Relaxed structures: MgTiO3

Superlattices of MgTiO3 and MgZrO3 were built with (0001) interfaces. Each has n planes of Ti and then n of Zr, and n was varied. Each stands free: its atoms and lattice relaxed, so the two kinds of layer share one in-plane lattice. The two pure crystals are given unstrained, in the same structure.

MgTiO3 (R3c), relaxed in r2SCAN (VASP):
{"group": "R3c", "cell": {"a": 5.067, "c": 13.733}, "sites": [["Mg", "6a", 0, 0, 0.0009], ["O", "18b", 0.0422, 0.3475, 0.2744], ["Ti", "6a", 0, 0, 0.2143]]}

Mg2ZrTiO6 (R3), 1 + 1 superlattice, relaxed in r2SCAN (VASP):
{"group": "R3", "cell": {"a": 5.175, "c": 13.987}, "sites": [["Mg", "3a", 0, 0, 0.4986], ["Mg", "3a", 0, 0, 0.998], ["O", "9b", 0.0036, 0.2971, 0.3905], ["O", "9b", 0.0095, 0.6421, 0.5608], ["Ti", "3a", 0, 0, 0.288], ["Zr", "3a", 0, 0, 0.7848]]}

Mg2ZrTiO6 (R3), 1 + 1 superlattice, relaxed in PBEsol (VASP):
{"group": "R3", "cell": {"a": 5.175, "c": 13.951}, "sites": [["Mg", "3a", 0, 0, 0.0011], ["Mg", "3a", 0, 0, 0.501], ["O", "9b", 0.0361, 0.6938, 0.7728], ["O", "9b", 0.0416, 0.3689, 0.2764], ["Ti", "3a", 0, 0, 0.7122], ["Zr", "3a", 0, 0, 0.2149]]}

Mg2ZrTiO6 (R3), 1 + 1 superlattice, relaxed in HSE06 (VASP):
{"group": "R3", "cell": {"a": 5.168, "c": 13.961}, "sites": [["Mg", "3a", 0, 0, 0.0012], ["Mg", "3a", 0, 0, 0.501], ["O", "9b", 0.0356, 0.6943, 0.7728], ["O", "9b", 0.0417, 0.3683, 0.2766], ["Ti", "3a", 0, 0, 0.7119], ["Zr", "3a", 0, 0, 0.2146]]}

Mg2ZrTiO6 (R3), 2 + 2 superlattice, relaxed in r2SCAN (VASP):
{"group": "R3", "cell": {"a": 5.175, "c": 27.995}, "sites": [["Mg", "3a", 0, 0, 0.0013], ["Mg", "3a", 0, 0, 0.2516], ["Mg", "3a", 0, 0, 0.4971], ["Mg", "3a", 0, 0, 0.7467], ["O", "9b", 0.0011, 0.6991, 0.1967], ["O", "9b", 0.0369, 0.343, 0.615], ["O", "9b", 0.0376, 0.3693, 0.1107], ["O", "9b", 0.0416, 0.6953, 0.3623], ["Ti", "3a", 0, 0, 0.3926], ["Ti", "3a", 0, 0, 0.6444], ["Zr", "3a", 0, 0, 0.1417], ["Zr", "3a", 0, 0, 0.8937]]}

Mg2ZrTiO6 (R3), 2 + 2 superlattice, relaxed in PBEsol (VASP):
{"group": "R3", "cell": {"a": 5.173, "c": 27.926}, "sites": [["Mg", "3a", 0, 0, 0.253], ["Mg", "3a", 0, 0, 0.5027], ["Mg", "3a", 0, 0, 0.748], ["Mg", "3a", 0, 0, 0.9982], ["O", "9b", 0.0006, 0.6994, 0.8032], ["O", "9b", 0.0043, 0.2983, 0.5561], ["O", "9b", 0.0095, 0.3724, 0.7184], ["O", "9b", 0.0122, 0.6349, 0.9713], ["Ti", "3a", 0, 0, 0.3557], ["Ti", "3a", 0, 0, 0.6076], ["Zr", "3a", 0, 0, 0.1062], ["Zr", "3a", 0, 0, 0.8582]]}

Mg2ZrTiO6 (R3), 2 + 2 superlattice, relaxed in HSE06 (VASP):
{"group": "R3", "cell": {"a": 5.167, "c": 27.951}, "sites": [["Mg", "3a", 0, 0, 0.0019], ["Mg", "3a", 0, 0, 0.2519], ["Mg", "3a", 0, 0, 0.4972], ["Mg", "3a", 0, 0, 0.747], ["O", "9b", 0.0327, 0.6684, 0.8633], ["O", "9b", 0.0384, 0.3414, 0.615], ["O", "9b", 0.0396, 0.3681, 0.1104], ["O", "9b", 0.0435, 0.6984, 0.3621], ["Ti", "3a", 0, 0, 0.3925], ["Ti", "3a", 0, 0, 0.6444], ["Zr", "3a", 0, 0, 0.1419], ["Zr", "3a", 0, 0, 0.8941]]}

MgZrO3 (R3c), relaxed in r2SCAN (VASP):
{"group": "R3c", "cell": {"a": 5.284, "c": 14.226}, "sites": [["Mg", "6a", 0, 0, 0.002], ["O", "18b", 0.0322, 0.365, 0.2742], ["Zr", "6a", 0, 0, 0.2138]]}
